Relaxed structures from a DFT study of Ru on S's site in free-standing monolayer 2H-MoS2

They can include metastable forms and reference structures, such as a clean host or a free molecule. Learned potentials proposed many of the starting structures, and made any amorphous part.

A slab (Mo36RuS71, net moment 2 μB), relaxed in HSE06:
108
Lattice="18.902 0 0 -9.451 16.3696 0 0 0 19" pbc="T T F"
S 0.001 1.817 7.75
S 3.168 1.82 7.796
S 15.739 1.82 7.799
S -1.584 4.563 7.796
S 1.585 4.569 7.793
S -0.001 7.294 7.84
S -7.866 15.442 7.796
S 7.865 15.441 7.796
S -4.709 15.452 7.841
S 4.71 15.453 7.841
S 6.302 1.826 7.868
S 9.451 1.824 7.879
S 12.6 1.826 7.866
S 4.732 4.548 7.86
S 7.878 4.547 7.882
S 11.025 4.548 7.882
S 14.172 4.548 7.862
S -3.157 7.277 7.861
S 3.158 7.28 7.857
S 6.305 7.274 7.878
S 9.452 7.273 7.885
S 12.599 7.274 7.88
S -4.729 10.001 7.875
S -1.579 10.009 7.863
S 1.577 10.009 7.862
S 4.729 10.002 7.871
S 7.878 9.998 7.876
S 11.026 9.999 7.878
S -6.304 12.724 7.862
S -3.149 12.729 7.865
S -0.001 12.734 7.866
S 3.148 12.729 7.863
S 6.301 12.723 7.857
S 9.452 12.723 7.856
S -1.571 15.463 7.868
S 1.57 15.463 7.866
Mo 0.001 0.024 9.296
Mo -1.551 2.718 9.302
Mo 1.554 2.719 9.294
Mo 3.141 0.004 9.356
Mo 6.296 0.002 9.407
Mo 9.451 0.001 9.42
Mo 12.606 0.002 9.405
Mo 15.762 0.004 9.356
Mo 4.705 2.727 9.399
Mo 7.87 2.728 9.426
Mo 11.032 2.728 9.425
Mo 14.197 2.726 9.398
Mo -3.141 5.445 9.393
Mo 0 5.447 9.354
Mo 3.143 5.448 9.389
Mo 6.296 5.453 9.423
Mo 9.452 5.455 9.432
Mo 12.607 5.453 9.424
Mo -4.723 8.181 9.421
Mo -1.575 8.182 9.402
Mo 1.575 8.183 9.4
Mo 4.724 8.182 9.418
Mo 7.876 8.184 9.429
Mo 11.027 8.184 9.43
Mo -6.303 10.916 9.422
Mo -3.151 10.913 9.417
Mo 0 10.913 9.412
Mo 3.151 10.913 9.414
Mo 6.302 10.915 9.418
Mo 9.451 10.916 9.42
Mo -4.729 13.644 9.404
Mo -1.577 13.643 9.414
Mo 1.576 13.643 9.413
Mo 4.729 13.643 9.401
Mo -7.883 13.654 9.393
Mo 7.881 13.65 9.389
S 3.05 1.806 10.906
S 15.847 1.807 10.907
S -1.526 4.482 10.902
S 1.53 4.486 10.895
S 0.001 7.251 10.93
S 9.449 12.752 10.95
S -7.911 15.539 10.899
S -4.75 15.473 10.934
S 4.75 15.471 10.933
S 7.909 15.528 10.895
S 6.273 1.818 10.958
S 9.451 1.817 10.971
S 12.628 1.817 10.957
S 4.703 4.539 10.953
S 7.869 4.544 10.976
S 11.034 4.543 10.976
S 14.2 4.536 10.954
S -3.136 7.257 10.953
S 3.138 7.259 10.951
S 6.293 7.273 10.972
S 9.451 7.275 10.979
S 12.609 7.272 10.974
S -4.724 10.004 10.967
S -1.573 9.997 10.958
S 1.574 9.997 10.956
S 4.724 10.005 10.964
S 7.875 10.01 10.97
S 11.026 10.01 10.972
S -3.157 12.737 10.959
S 0 12.732 10.96
S 3.157 12.737 10.957
S -6.312 12.752 10.954
S 6.31 12.75 10.951
S -1.583 15.462 10.961
S 1.583 15.462 10.96
Ru 0.027 1.798 11.25

A slab (Mo36RuS71, charge +2, net moment 2 μB), relaxed in HSE06:
108
Lattice="18.902 0 0 -9.451 16.3696 0 0 0 19" pbc="T T F"
S 0 1.818 7.729
S 3.163 1.829 7.792
S 15.736 1.823 7.782
S -1.587 4.563 7.784
S 1.591 4.552 7.793
S -3.156 7.271 7.85
S -0.001 7.286 7.832
S -6.307 12.729 7.85
S -7.867 15.442 7.785
S 7.872 15.444 7.783
S -4.716 15.453 7.832
S 4.714 15.452 7.834
S 6.303 1.828 7.854
S 9.449 1.824 7.863
S 12.601 1.832 7.851
S 4.728 4.548 7.852
S 11.027 4.549 7.866
S 14.168 4.549 7.85
S 7.877 4.554 7.869
S 3.16 7.272 7.854
S 6.308 7.272 7.869
S 9.448 7.273 7.872
S 12.598 7.278 7.867
S -4.734 9.998 7.861
S -1.578 10.007 7.852
S 1.584 10.002 7.852
S 4.73 9.998 7.864
S 7.878 10.003 7.866
S 11.027 9.999 7.867
S -3.148 12.727 7.852
S -0.002 12.73 7.853
S 3.153 12.731 7.851
S 6.312 12.724 7.852
S 9.449 12.723 7.85
S -1.572 15.467 7.852
S 1.576 15.462 7.851
Mo 0.002 0.026 9.283
Mo 3.135 0.014 9.347
Mo 15.769 0.01 9.345
Mo -1.551 2.716 9.282
Mo 1.542 2.708 9.299
Mo 0.005 5.436 9.347
Mo 6.29 0 9.394
Mo 9.458 -0.001 9.405
Mo 12.607 0.011 9.393
Mo 4.711 2.727 9.392
Mo 7.872 2.736 9.413
Mo 11.027 2.727 9.412
Mo 14.2 2.726 9.388
Mo 3.143 5.444 9.392
Mo 15.756 5.44 9.387
Mo 6.292 5.451 9.416
Mo 9.457 5.453 9.42
Mo 12.604 5.459 9.413
Mo -4.718 8.177 9.41
Mo -1.575 8.182 9.392
Mo 1.571 8.175 9.394
Mo 4.731 8.176 9.413
Mo 7.876 8.191 9.42
Mo 11.021 8.181 9.419
Mo -6.303 10.923 9.41
Mo -3.159 10.908 9.404
Mo 0.008 10.906 9.4
Mo 3.153 10.919 9.405
Mo 6.301 10.913 9.412
Mo 9.456 10.913 9.413
Mo -4.728 13.641 9.392
Mo 1.573 13.64 9.4
Mo 4.738 13.64 9.393
Mo -1.576 13.651 9.4
Mo 7.886 13.661 9.388
Mo 11.014 13.653 9.387
S 3.069 1.808 10.903
S 6.282 1.816 10.947
S 12.625 1.822 10.946
S 15.84 1.806 10.901
S -1.524 4.483 10.896
S 1.525 4.481 10.903
S 14.191 4.537 10.946
S -0.003 7.246 10.923
S -3.136 7.255 10.946
S 3.139 7.26 10.947
S -1.573 9.998 10.946
S 1.578 9.994 10.948
S -3.154 12.735 10.946
S -0.002 12.73 10.947
S 3.158 12.741 10.948
S 9.45 12.748 10.946
S -6.311 12.754 10.946
S 6.315 12.75 10.946
S -7.905 15.536 10.896
S -4.752 15.472 10.923
S -1.582 15.467 10.948
S 1.587 15.461 10.948
S 4.751 15.474 10.919
S 7.91 15.543 10.901
S 9.45 1.816 10.958
S 4.708 4.536 10.951
S 7.872 4.547 10.966
S 11.035 4.542 10.966
S 6.299 7.271 10.966
S 9.449 7.274 10.97
S 12.607 7.275 10.964
S -4.727 10.002 10.957
S 4.723 10.003 10.958
S 7.876 10.013 10.966
S 11.03 10.008 10.964
Ru -0.039 1.798 11.271

A slab (Mo36RuS71, charge -1, net moment 1 μB), relaxed in r2SCAN+rVV10:
108
Lattice="19.0338 0 0 -9.5169 16.4837 0 0 0 19" pbc="T T F"
S 0 1.841 7.813
S 3.213 1.827 7.832
S 15.822 1.827 7.832
S -1.594 4.598 7.847
S 1.594 4.598 7.847
S -7.908 15.553 7.842
S 7.908 15.553 7.842
S 6.362 1.83 7.9
S 9.517 1.83 7.917
S 12.672 1.83 7.9
S 4.768 4.588 7.902
S 7.935 4.583 7.923
S 11.099 4.583 7.923
S 14.266 4.588 7.902
S -3.175 7.333 7.916
S 0 7.331 7.91
S 3.175 7.333 7.916
S 6.347 7.334 7.93
S 9.517 7.333 7.935
S 12.687 7.334 7.93
S -4.759 10.074 7.931
S -1.586 10.071 7.926
S 1.586 10.071 7.926
S 4.759 10.074 7.931
S 7.932 10.078 7.934
S 11.103 10.078 7.934
S -6.343 12.815 7.915
S -3.165 12.81 7.919
S 0 12.811 7.923
S 3.166 12.81 7.919
S 6.343 12.815 7.915
S 9.517 12.823 7.911
S -4.729 15.551 7.883
S -1.576 15.558 7.912
S 1.577 15.558 7.912
S 4.729 15.551 7.883
Mo 0 0.032 9.353
Mo 3.188 0.005 9.409
Mo 15.846 0.005 9.409
Mo 1.609 2.731 9.357
Mo 4.762 2.744 9.437
Mo 14.272 2.744 9.437
Mo 17.426 2.731 9.358
Mo -3.167 5.485 9.448
Mo 0 5.473 9.431
Mo 3.168 5.485 9.448
Mo -7.93 13.756 9.45
Mo 7.931 2.745 9.471
Mo 11.103 2.745 9.471
Mo 6.344 5.495 9.474
Mo 9.517 5.496 9.484
Mo 12.69 5.495 9.474
Mo -4.755 8.24 9.484
Mo -1.585 8.234 9.474
Mo 1.585 8.234 9.474
Mo 4.755 8.24 9.484
Mo 7.93 8.248 9.49
Mo 11.104 8.248 9.49
Mo -6.344 10.997 9.484
Mo -3.17 10.987 9.483
Mo 0 10.983 9.483
Mo 3.17 10.986 9.483
Mo 6.344 10.997 9.484
Mo 9.517 11.002 9.483
Mo -4.754 13.738 9.462
Mo -1.584 13.732 9.475
Mo 1.584 13.732 9.475
Mo 4.755 13.738 9.463
Mo 7.931 13.756 9.45
Mo -3.166 16.48 9.456
Mo 0 16.48 9.471
Mo 3.167 16.481 9.456
S 3.106 1.826 10.961
S 6.328 1.828 11.012
S 9.517 1.828 11.028
S 12.706 1.828 11.012
S 15.928 1.827 10.961
S -1.554 4.487 10.97
S 1.554 4.487 10.97
S 4.744 4.563 11.01
S 7.926 4.574 11.032
S 11.108 4.574 11.032
S 14.29 4.563 11.01
S -3.162 7.3 11.026
S 0 7.289 11.014
S 3.162 7.3 11.026
S 6.34 7.321 11.038
S 9.517 7.327 11.043
S 12.694 7.321 11.038
S -4.757 10.075 11.04
S -1.585 10.062 11.037
S 1.585 10.062 11.037
S 4.757 10.075 11.04
S 7.931 10.087 11.042
S 11.103 10.087 11.042
S -3.176 12.825 11.03
S 0 12.819 11.034
S 3.176 12.825 11.03
S -6.353 12.85 11.022
S 6.354 12.85 11.022
S 9.517 12.859 11.018
S -4.77 15.581 10.998
S -1.59 15.569 11.024
S 1.59 15.569 11.024
S 4.77 15.581 10.998
S -7.961 15.671 10.957
S 7.962 15.672 10.957
Ru 0.001 1.771 11.187

A slab (Mo36RuS71, charge -1, net moment 3 μB), relaxed in r2SCAN+rVV10:
108
Lattice="19.0338 0 0 -9.5169 16.4837 0 0 0 19" pbc="T T F"
S 0 1.837 7.765
S 3.213 1.824 7.808
S 15.822 1.824 7.811
S -1.593 4.605 7.822
S 1.592 4.611 7.819
S -7.91 15.551 7.818
S 7.906 15.551 7.818
S 6.357 1.833 7.889
S 9.516 1.834 7.906
S 12.675 1.833 7.889
S 4.769 4.581 7.886
S 7.935 4.582 7.911
S 11.098 4.582 7.912
S 14.265 4.581 7.889
S -3.182 7.329 7.894
S -0.002 7.348 7.873
S 3.181 7.331 7.891
S 6.349 7.33 7.912
S 9.517 7.33 7.92
S 12.684 7.33 7.914
S -4.763 10.072 7.911
S -1.59 10.077 7.9
S 1.587 10.078 7.899
S 4.761 10.073 7.908
S 7.933 10.075 7.914
S 11.101 10.075 7.915
S -6.345 12.815 7.894
S -3.168 12.813 7.898
S -0.001 12.817 7.9
S 3.166 12.814 7.897
S 6.341 12.814 7.891
S 9.517 12.82 7.89
S -4.73 15.552 7.863
S -1.578 15.563 7.896
S 1.576 15.564 7.896
S 4.73 15.554 7.866
Mo 0 0.026 9.321
Mo 1.597 2.73 9.304
Mo 17.436 2.728 9.31
Mo 3.181 0.005 9.387
Mo 6.346 -0.001 9.439
Mo 12.686 -0.001 9.44
Mo 15.854 0.005 9.389
Mo 4.75 2.735 9.422
Mo 14.283 2.735 9.423
Mo -3.163 5.48 9.427
Mo 0 5.492 9.393
Mo 3.164 5.483 9.424
Mo -1.584 8.239 9.444
Mo 1.583 8.239 9.443
Mo -4.756 13.738 9.441
Mo 4.754 13.738 9.441
Mo -7.933 13.757 9.43
Mo 7.929 13.754 9.427
Mo 9.516 -0.001 9.457
Mo 7.928 2.745 9.461
Mo 11.104 2.745 9.461
Mo 6.342 5.493 9.458
Mo 9.516 5.496 9.471
Mo 12.691 5.492 9.46
Mo -4.758 8.239 9.464
Mo 4.757 8.239 9.461
Mo 7.93 8.246 9.473
Mo 11.103 8.246 9.474
Mo -6.347 10.997 9.464
Mo -3.173 10.99 9.46
Mo -0.001 10.986 9.456
Mo 3.171 10.99 9.458
Mo 6.345 10.996 9.462
Mo 9.516 11.003 9.463
Mo -1.586 13.734 9.454
Mo 1.585 13.734 9.454
S 3.079 1.817 10.946
S 15.948 1.818 10.949
S -1.541 4.494 10.933
S 1.543 4.497 10.927
S -7.963 15.672 10.94
S 7.961 15.661 10.937
S 6.321 1.827 10.999
S 9.516 1.827 11.015
S 12.711 1.827 11
S 4.736 4.559 10.987
S 7.923 4.575 11.019
S 11.11 4.575 11.02
S 14.297 4.559 10.99
S -3.158 7.302 11
S 0 7.298 10.98
S 3.157 7.303 10.998
S 6.337 7.322 11.02
S 9.516 7.328 11.028
S 12.696 7.321 11.021
S -4.758 10.075 11.018
S -1.585 10.064 11.009
S 1.584 10.064 11.008
S 4.756 10.074 11.016
S 7.93 10.087 11.021
S 11.101 10.088 11.022
S -3.177 12.826 11.008
S -0.001 12.818 11.01
S 3.176 12.825 11.007
S 6.352 12.848 10.999
S -6.355 12.85 11.001
S 9.515 12.859 10.994
S -4.775 15.579 10.976
S -1.593 15.569 11.006
S 1.591 15.568 11.006
S 4.774 15.578 10.976
Ru 0.023 1.776 11.235

A slab (Mo36RuS71, charge -1, net moment 5 μB), relaxed in r2SCAN+rVV10:
108
Lattice="19.0338 0 0 -9.5169 16.4837 0 0 0 19" pbc="T T F"
S 0.001 1.832 7.766
S 3.217 1.811 7.814
S 15.819 1.812 7.814
S -1.59 4.626 7.814
S 1.591 4.626 7.814
S -7.891 15.54 7.815
S 7.892 15.54 7.814
S 6.358 1.832 7.889
S 9.518 1.833 7.906
S 12.677 1.832 7.889
S 4.766 4.583 7.886
S 7.934 4.58 7.909
S 11.101 4.58 7.909
S 14.269 4.583 7.887
S -3.179 7.337 7.889
S 3.18 7.337 7.889
S 6.348 7.328 7.909
S 9.518 7.326 7.915
S 12.687 7.328 7.909
S 0.001 7.358 7.871
S -4.759 10.073 7.906
S -1.587 10.083 7.897
S 1.588 10.083 7.897
S 4.76 10.073 7.906
S 7.931 10.07 7.909
S 11.104 10.07 7.909
S -6.338 12.809 7.889
S -3.164 12.815 7.897
S 0.001 12.821 7.9
S 3.165 12.814 7.897
S 6.339 12.809 7.889
S 9.517 12.813 7.887
S -4.73 15.552 7.871
S -1.577 15.564 7.897
S 1.578 15.564 7.897
S 4.731 15.552 7.871
Mo 1.602 2.755 9.298
Mo 17.434 2.756 9.298
Mo 9.517 16.467 9.298
Mo 4.751 2.737 9.423
Mo 14.284 2.737 9.423
Mo -3.159 5.492 9.423
Mo 0 5.502 9.393
Mo 3.16 5.492 9.423
Mo -1.585 8.247 9.442
Mo 1.586 8.247 9.442
Mo -7.926 13.748 9.423
Mo -4.753 13.734 9.442
Mo 4.754 13.734 9.442
Mo 7.927 13.748 9.423
Mo -6.337 16.48 9.393
Mo -3.168 16.481 9.442
Mo 3.169 16.481 9.442
Mo 6.339 16.479 9.393
Mo 7.929 2.746 9.459
Mo 11.106 2.746 9.459
Mo 6.341 5.492 9.456
Mo 9.517 5.493 9.468
Mo 12.694 5.492 9.456
Mo -4.755 8.24 9.46
Mo 4.756 8.24 9.459
Mo 7.931 8.242 9.468
Mo 11.104 8.242 9.468
Mo -6.344 10.992 9.46
Mo -3.17 10.99 9.458
Mo 0.001 10.991 9.455
Mo 3.171 10.99 9.458
Mo 6.345 10.992 9.459
Mo 9.517 10.994 9.456
Mo -1.584 13.736 9.455
Mo 1.585 13.735 9.455
Mo 0.001 16.482 9.458
S 3.093 1.821 10.945
S 15.942 1.821 10.944
S -1.537 4.514 10.945
S 1.538 4.514 10.944
S -7.962 15.642 10.945
S 7.962 15.642 10.945
S 6.323 1.827 10.999
S 9.518 1.829 11.014
S 12.712 1.827 10.999
S 4.733 4.564 10.984
S 7.923 4.575 11.017
S 11.112 4.575 11.017
S 14.302 4.564 10.985
S -3.157 7.309 10.999
S 0.001 7.31 10.977
S 3.158 7.309 10.999
S 6.338 7.32 11.017
S 9.517 7.326 11.024
S 12.697 7.32 11.017
S -4.756 10.074 11.014
S -1.584 10.068 11.009
S 1.585 10.068 11.009
S 4.757 10.074 11.014
S 7.932 10.082 11.017
S 11.102 10.082 11.017
S -6.352 12.842 10.999
S -3.175 12.824 11.009
S 0.001 12.821 11.011
S 3.176 12.824 11.009
S 6.353 12.842 10.999
S 9.517 12.85 10.984
S -4.772 15.576 10.977
S -1.591 15.569 11.009
S 1.592 15.569 11.009
S 4.773 15.576 10.977
Ru 0.001 1.832 11.234

A slab (Mo36RuS71, charge -1, net moment 3 μB), relaxed in HSE06:
108
Lattice="18.902 0 0 -9.451 16.3696 0 0 0 19" pbc="T T F"
S 0 1.828 7.751
S 3.196 1.808 7.78
S 15.705 1.807 7.782
S -1.582 4.574 7.795
S 1.582 4.575 7.795
S 0 7.291 7.843
S -7.862 15.449 7.8
S -4.699 15.445 7.837
S 4.701 15.447 7.839
S 7.861 15.45 7.802
S 6.315 1.819 7.858
S 9.451 1.819 7.874
S 12.587 1.819 7.858
S 4.737 4.55 7.855
S 7.88 4.548 7.877
S 11.022 4.549 7.878
S 14.166 4.55 7.855
S -3.158 7.28 7.86
S 3.158 7.281 7.858
S 6.306 7.279 7.879
S 9.452 7.279 7.886
S 12.597 7.279 7.88
S -4.729 10.004 7.878
S -1.577 10.006 7.867
S 1.577 10.007 7.866
S 4.729 10.004 7.876
S 7.878 10.006 7.882
S 11.025 10.006 7.883
S -6.302 12.729 7.865
S -3.146 12.724 7.866
S 0 12.728 7.868
S 3.145 12.725 7.865
S 6.301 12.728 7.863
S 9.452 12.733 7.864
S -1.567 15.455 7.864
S 1.567 15.455 7.864
Mo 0.005 0.035 9.306
Mo 1.6 2.702 9.275
Mo 17.3 2.705 9.274
Mo 3.16 0.004 9.355
Mo 15.743 0.005 9.356
Mo 4.722 2.718 9.385
Mo 7.875 2.725 9.42
Mo 11.027 2.726 9.42
Mo 14.18 2.718 9.385
Mo -3.145 5.446 9.385
Mo 0.001 5.45 9.358
Mo 3.147 5.448 9.384
Mo 6.3 5.454 9.418
Mo 9.451 5.457 9.429
Mo 12.603 5.454 9.418
Mo -4.723 8.183 9.422
Mo -1.574 8.181 9.404
Mo 1.574 8.182 9.403
Mo 4.724 8.183 9.42
Mo 7.876 8.188 9.431
Mo 11.027 8.189 9.432
Mo -6.302 10.92 9.424
Mo -3.149 10.912 9.419
Mo 0 10.91 9.415
Mo 3.149 10.912 9.418
Mo 6.302 10.92 9.423
Mo 9.451 10.924 9.425
Mo -4.722 13.642 9.404
Mo -1.574 13.638 9.414
Mo 1.574 13.638 9.414
Mo 4.722 13.642 9.404
Mo -7.878 13.662 9.397
Mo 7.877 13.659 9.395
Mo -3.146 16.367 9.401
Mo 0 16.366 9.416
Mo 3.146 16.367 9.402
S 3.075 1.801 10.912
S 15.823 1.805 10.911
S -1.538 4.463 10.888
S 1.541 4.467 10.883
S 4.707 4.531 10.941
S 14.196 4.531 10.942
S 0.001 7.247 10.933
S -4.738 15.47 10.932
S 4.739 15.469 10.932
S 7.902 15.544 10.898
S -7.9 15.554 10.904
S 6.281 1.814 10.952
S 9.451 1.814 10.967
S 12.62 1.814 10.953
S 7.869 4.542 10.97
S 11.033 4.542 10.97
S -3.136 7.253 10.952
S 3.137 7.254 10.951
S 6.294 7.271 10.97
S 9.451 7.277 10.978
S 12.608 7.271 10.971
S -4.723 10.005 10.969
S -1.573 9.994 10.961
S 1.574 9.994 10.96
S 4.723 10.004 10.968
S 7.876 10.015 10.974
S 11.026 10.015 10.975
S -3.153 12.735 10.961
S 0 12.729 10.963
S 3.153 12.734 10.96
S -6.308 12.758 10.956
S 6.308 12.757 10.955
S 9.451 12.765 10.953
S -1.58 15.459 10.959
S 1.58 15.459 10.959
Ru 0.025 1.783 11.249

A slab (Mo36RuS71, charge -2), relaxed in r2SCAN+rVV10:
108
Lattice="19.0338 0 0 -9.5169 16.4837 0 0 0 19" pbc="T T F"
S 0.001 1.83 7.881
S 3.198 1.827 7.898
S 6.356 1.825 7.948
S 12.676 1.825 7.946
S 15.832 1.825 7.89
S -1.596 4.607 7.889
S 1.596 4.6 7.897
S 4.764 4.581 7.945
S 14.269 4.582 7.941
S -3.174 7.339 7.945
S 0.001 7.348 7.931
S 3.174 7.337 7.947
S -6.335 12.813 7.949
S 6.335 12.813 7.948
S 9.517 12.814 7.946
S -7.918 15.548 7.902
S 7.919 15.548 7.901
S -4.741 15.557 7.934
S 4.741 15.555 7.932
S 9.517 1.826 7.959
S 7.932 4.576 7.962
S 11.101 4.577 7.961
S 6.344 7.328 7.962
S 9.517 7.326 7.967
S 12.689 7.328 7.961
S -4.755 10.075 7.96
S -1.585 10.081 7.953
S 1.585 10.08 7.954
S 4.755 10.074 7.96
S 7.928 10.072 7.963
S 11.105 10.072 7.963
S -3.166 12.818 7.955
S 0 12.82 7.957
S 3.165 12.817 7.954
S -1.581 15.562 7.954
S 1.58 15.562 7.954
Mo 0 0.003 9.449
Mo 1.588 2.746 9.44
Mo 17.436 2.754 9.42
Mo 4.763 2.742 9.486
Mo 7.93 2.741 9.514
Mo 11.104 2.741 9.512
Mo 14.273 2.742 9.482
Mo -3.17 5.498 9.482
Mo -0.002 5.51 9.472
Mo 3.17 5.498 9.486
Mo 6.343 5.493 9.511
Mo 9.517 5.492 9.519
Mo 12.691 5.493 9.509
Mo -4.754 8.243 9.512
Mo -1.583 8.247 9.501
Mo 1.584 8.247 9.502
Mo 4.753 8.243 9.513
Mo 7.929 8.242 9.52
Mo 11.105 8.242 9.519
Mo -6.34 10.992 9.514
Mo -3.168 10.991 9.514
Mo 0 10.991 9.513
Mo 3.168 10.991 9.514
Mo 6.34 10.991 9.514
Mo 9.517 10.99 9.512
Mo -7.925 13.734 9.488
Mo -4.752 13.735 9.504
Mo -1.584 13.734 9.513
Mo 1.584 13.734 9.513
Mo 4.752 13.735 9.503
Mo 7.925 13.734 9.488
Mo -6.33 16.475 9.479
Mo -3.169 16.478 9.504
Mo 0 16.478 9.513
Mo 3.169 16.478 9.502
Mo 6.33 16.477 9.475
S 3.109 1.83 11.021
S 15.932 1.832 11.013
S -1.552 4.518 11.012
S 1.55 4.522 11.019
S 14.293 4.568 11.048
S -0.001 7.317 11.049
S -7.959 15.622 11.024
S 7.959 15.624 11.023
Ru 0.004 1.827 11.119
S 6.329 1.827 11.059
S 9.518 1.826 11.069
S 12.707 1.827 11.056
S 4.742 4.569 11.051
S 7.926 4.573 11.069
S 11.109 4.573 11.068
S -3.16 7.311 11.056
S 3.16 7.312 11.058
S 6.338 7.323 11.069
S 9.517 7.325 11.073
S 12.697 7.322 11.068
S -4.754 10.074 11.069
S -1.584 10.07 11.066
S 1.584 10.07 11.066
S 4.754 10.075 11.069
S 7.929 10.079 11.07
S 11.104 10.079 11.07
S -6.349 12.835 11.06
S -3.173 12.822 11.067
S 0 12.82 11.069
S 3.173 12.823 11.067
S 6.348 12.836 11.059
S 9.517 12.838 11.053
S -4.764 15.57 11.054
S -1.589 15.566 11.067
S 1.59 15.567 11.066
S 4.765 15.571 11.05

A slab (Mo36RuS71, charge -2, net moment 2 μB), relaxed in r2SCAN+rVV10:
108
Lattice="19.0338 0 0 -9.5169 16.4837 0 0 0 19" pbc="T T F"
S -0.001 1.842 7.825
S 3.217 1.827 7.838
S 15.817 1.827 7.839
S 6.364 1.83 7.913
S 9.517 1.83 7.931
S 12.67 1.83 7.913
S -1.592 4.601 7.859
S 1.593 4.601 7.858
S 4.769 4.588 7.917
S 7.937 4.585 7.938
S 11.098 4.585 7.938
S 14.265 4.587 7.917
S -3.177 7.333 7.932
S 0 7.331 7.925
S 3.177 7.333 7.932
S 6.348 7.337 7.946
S 12.687 7.336 7.946
S -4.76 10.073 7.949
S -1.586 10.07 7.943
S 1.586 10.071 7.943
S 4.759 10.073 7.948
S -6.342 12.817 7.929
S -3.167 12.811 7.935
S -0.001 12.809 7.939
S 3.166 12.81 7.935
S 6.341 12.817 7.929
S 9.516 12.825 7.926
S -7.905 15.555 7.853
S -4.728 15.55 7.895
S -1.575 15.558 7.927
S 1.575 15.558 7.927
S 4.728 15.551 7.895
S 7.906 15.554 7.852
S 9.517 7.335 7.952
S 7.933 10.082 7.951
S 11.101 10.082 7.951
Mo -0.001 0.029 9.363
Mo 3.191 0.011 9.419
Mo 15.844 0.01 9.419
Mo 1.618 2.732 9.363
Mo 4.762 2.739 9.447
Mo 14.271 2.739 9.447
Mo 17.415 2.732 9.364
Mo 0.001 5.474 9.443
Mo 9.517 -0.001 9.484
Mo 7.932 2.746 9.483
Mo 11.102 2.746 9.483
Mo -3.165 5.483 9.46
Mo 3.164 5.483 9.46
Mo 6.345 5.496 9.486
Mo 9.517 5.498 9.497
Mo 12.69 5.495 9.486
Mo -4.756 8.239 9.498
Mo -1.585 8.232 9.488
Mo 1.584 8.232 9.488
Mo 4.756 8.239 9.498
Mo 7.931 8.25 9.504
Mo 11.103 8.25 9.505
Mo -6.345 11 9.499
Mo -3.17 10.988 9.498
Mo 0 10.982 9.497
Mo 3.171 10.988 9.497
Mo 6.344 11 9.498
Mo 9.517 11.01 9.497
Mo -4.755 13.74 9.475
Mo -1.585 13.731 9.488
Mo 1.584 13.731 9.488
Mo 4.755 13.74 9.475
Mo -7.93 13.759 9.462
Mo 7.929 13.759 9.461
Mo -3.167 16.481 9.467
Mo 3.167 16.481 9.467
S 3.109 1.829 10.97
S 6.329 1.829 11.022
S 9.517 1.828 11.038
S 12.705 1.828 11.022
S 15.925 1.828 10.971
S -1.554 4.485 10.979
S 1.555 4.484 10.978
S 4.743 4.56 11.017
S 7.927 4.575 11.042
S 11.108 4.575 11.043
S 14.29 4.559 11.017
S -3.163 7.299 11.037
S 0 7.287 11.025
S 3.163 7.299 11.037
S 6.34 7.322 11.05
S -1.585 10.062 11.048
S 1.585 10.062 11.048
S -3.177 12.827 11.041
S 0 12.818 11.045
S 3.177 12.827 11.041
S -6.353 12.854 11.033
S 6.353 12.854 11.033
S 9.516 12.866 11.028
S -4.77 15.582 11.008
S -1.589 15.571 11.034
S 1.59 15.571 11.034
S 4.77 15.582 11.008
S -7.96 15.677 10.967
S 7.96 15.676 10.968
S 9.517 7.328 11.055
S 12.694 7.321 11.05
S -4.758 10.074 11.052
S 4.757 10.074 11.052
S 7.933 10.091 11.054
S 11.101 10.091 11.054
Ru -0.002 1.776 11.175
